Relaxed structures from a DFT study of Al on Si's site next to a vacancy of Si in Si (Fd-3m)

They can include metastable forms, forms that only their symmetry keeps from distorting, and reference structures, such as a clean host or a free molecule. Many lattices were held, and may come from another functional. Learned potentials proposed many of the starting structures, and made any amorphous part.

A supercell with the defect (1 Al and 214 Si atoms, net moment 1 μB), relaxed in HSE06:
215
Lattice="16.3327 0 0 0 0 16.3327 0 -16.3327 0" pbc="T T T"
Si 0.674 -15.659 0.674
Si 6.097 -15.659 0.652
Si 11.566 -15.656 0.682
Si 3.388 -12.945 0.656
Si 8.836 -12.937 0.672
Si 14.291 -12.933 0.678
Si 0.674 -10.236 0.652
Si 6.117 -10.216 0.672
Si 11.566 -10.21 0.678
Si 3.396 -7.497 0.672
Si 8.844 -7.489 0.679
Si 14.291 -7.487 0.686
Si 0.677 -4.766 0.682
Si 6.122 -4.767 0.678
Si 11.568 -4.764 0.689
Si 3.4 -2.042 0.678
Si 8.846 -2.042 0.685
Si 14.287 -2.046 0.686
Si 4.755 -14.294 2.026
Si 10.203 -14.291 2.038
Si 15.653 -14.293 2.039
Si 2.039 -11.578 2.026
Si 7.483 -11.57 2.037
Si 12.931 -11.566 2.043
Si 15.653 -8.855 2.034
Si 4.763 -8.849 2.037
Si 10.209 -8.845 2.043
Si 2.042 -6.129 2.038
Si 7.488 -6.123 2.043
Si 4.767 -3.402 2.043
Si 15.653 -3.402 2.046
Si 2.039 -0.68 2.039
Si 7.478 -0.679 2.034
Si 12.93 -0.68 2.046
Si 12.935 -6.12 2.052
Si 10.212 -3.398 2.052
Si 3.402 -15.652 3.398
Si 8.855 -15.653 3.41
Si 14.294 -15.653 3.405
Si 0.68 -12.93 3.398
Si 6.121 -12.935 3.392
Si 11.566 -12.931 3.401
Si 3.398 -10.212 3.392
Si 8.846 -10.209 3.401
Si 14.291 -10.203 3.405
Si 0.68 -7.478 3.41
Si 6.124 -7.487 3.401
Si 11.571 -7.483 3.407
Si 3.402 -4.766 3.401
Si 8.85 -4.762 3.408
Si 14.294 -4.755 3.418
Si 0.68 -2.039 3.405
Si 6.13 -2.041 3.406
Si 11.578 -2.038 3.418
Si 2.046 -14.287 4.759
Si 7.487 -14.29 4.759
Si 12.933 -14.29 4.766
Si 4.765 -11.568 4.755
Si 10.21 -11.565 4.766
Si 15.656 -11.565 4.761
Si 2.042 -8.846 4.759
Si 7.489 -8.844 4.764
Si 12.937 -8.835 4.772
Si 4.767 -6.122 4.766
Si 10.216 -6.117 4.771
Si 15.659 -6.096 4.792
Si 2.042 -3.4 4.766
Si 7.497 -3.396 4.772
Si 12.946 -3.387 4.789
Si 4.767 -0.677 4.762
Si 10.237 -0.674 4.792
Si 15.659 -0.673 4.771
Si 6.129 -15.652 6.123
Si 0.689 -15.643 6.126
Si 3.406 -12.927 6.12
Si 8.848 -12.931 6.124
Si 14.287 -12.924 6.118
Si 0.681 -10.203 6.122
Si 6.125 -10.207 6.122
Si 11.572 -10.201 6.127
Si 3.402 -7.485 6.124
Si 8.851 -7.481 6.127
Si 14.296 -7.469 6.139
Si 6.132 -4.761 6.127
Si 11.579 -4.754 6.136
Si 3.409 -2.046 6.118
Si 8.864 -2.037 6.139
Si 11.619 -15.649 6.173
Si 0.685 -4.714 6.173
Si 14.311 -2.021 6.158
Si 4.771 -14.285 7.478
Si 10.213 -14.292 7.489
Si 15.661 -14.275 7.484
Si 2.048 -11.561 7.478
Si 7.489 -11.566 7.487
Si 12.934 -11.567 7.487
Si 4.767 -8.844 7.487
Si 10.217 -8.834 7.493
Si 15.655 -8.842 7.488
Si 2.041 -6.12 7.489
Si 7.498 -6.115 7.493
Si 12.949 -6.094 7.506
Si 4.766 -3.399 7.487
Si 10.239 -3.384 7.506
Si 2.058 -0.672 7.484
Si 7.49 -0.677 7.488
Si 15.682 -3.306 7.58
Si 13.027 -0.65 7.58
Si 3.401 -15.641 8.832
Si 0.692 -12.931 8.831
Si 6.122 -12.93 8.845
Si 11.572 -12.932 8.842
Si 3.403 -10.21 8.845
Si 8.851 -10.204 8.846
Si 14.294 -10.207 8.848
Si 6.129 -7.481 8.846
Si 3.401 -4.761 8.842
Si 6.126 -2.039 8.848
Si 8.851 -15.653 8.852
Si 0.68 -7.482 8.852
Si 11.581 -7.468 8.853
Si 8.865 -4.752 8.853
Si 14.309 -4.72 8.874
Si 11.613 -2.023 8.874
Si 14.441 -15.628 8.97
Si 0.705 -1.894 8.969
Si 1.887 -14.444 10.187
Si 7.481 -14.294 10.206
Si 12.942 -14.292 10.215
Si 4.714 -11.618 10.205
Si 10.21 -11.572 10.212
Si 15.655 -11.58 10.197
Si 2.039 -8.851 10.206
Si 7.479 -8.854 10.214
Si 12.935 -8.842 10.208
Si 4.761 -6.122 10.212
Si 10.237 -6.095 10.22
Si 15.658 -6.114 10.214
Si 2.04 -3.391 10.215
Si 7.49 -3.398 10.208
Si 4.752 -0.678 10.197
Si 10.219 -0.675 10.214
Si 13.03 -3.303 10.258
Al 16.324 -0.009 10.877
Si 3.303 -13.03 11.519
Si 6.114 -15.657 11.562
Si 11.581 -15.654 11.58
Si 8.842 -12.935 11.568
Si 14.294 -12.943 11.56
Si 0.676 -10.218 11.562
Si 6.096 -10.237 11.557
Si 11.573 -10.21 11.564
Si 3.398 -7.49 11.568
Si 8.854 -7.479 11.563
Si 14.294 -7.481 11.571
Si 0.678 -4.752 11.58
Si 6.122 -4.76 11.564
Si 11.619 -4.714 11.571
Si 3.389 -2.039 11.56
Si 8.851 -2.039 11.571
Si 14.445 -1.889 11.59
Si 15.631 -14.44 12.809
Si 1.891 -0.703 12.809
Si 4.72 -14.309 12.902
Si 10.207 -14.294 12.928
Si 2.024 -11.612 12.902
Si 7.468 -11.581 12.923
Si 12.934 -11.573 12.935
Si 4.752 -8.864 12.923
Si 10.204 -8.851 12.931
Si 15.653 -8.851 12.924
Si 2.039 -6.126 12.928
Si 7.481 -6.129 12.931
Si 12.93 -6.122 12.932
Si 4.76 -3.399 12.935
Si 10.211 -3.403 12.932
Si 15.64 -3.402 12.945
Si 7.482 -0.68 12.924
Si 12.932 -0.693 12.944
Si 3.306 -15.682 14.197
Si 0.652 -13.026 14.198
Si 8.843 -15.655 14.289
Si 14.276 -15.663 14.292
Si 6.094 -12.948 14.271
Si 11.567 -12.934 14.289
Si 3.384 -10.238 14.271
Si 8.835 -10.217 14.283
Si 14.293 -10.213 14.287
Si 0.678 -7.49 14.289
Si 6.116 -7.498 14.283
Si 11.566 -7.489 14.289
Si 3.399 -4.766 14.289
Si 8.845 -4.766 14.289
Si 14.285 -4.772 14.299
Si 0.67 -2.058 14.292
Si 6.12 -2.04 14.287
Si 11.561 -2.048 14.299
Si 2.022 -14.311 15.62
Si 7.469 -14.295 15.637
Si 4.754 -11.578 15.641
Si 10.201 -11.571 15.649
Si 15.649 -11.618 15.604
Si 2.038 -8.864 15.637
Si 7.482 -8.851 15.65
Si 4.762 -6.131 15.649
Si 4.714 -0.684 15.604
Si 12.925 -14.287 15.658
Si 12.931 -8.848 15.653
Si 10.207 -6.125 15.655
Si 15.652 -6.129 15.654
Si 2.046 -3.408 15.658
Si 7.485 -3.402 15.653
Si 12.927 -3.406 15.657
Si 10.203 -0.681 15.654
Si 15.644 -0.689 15.652
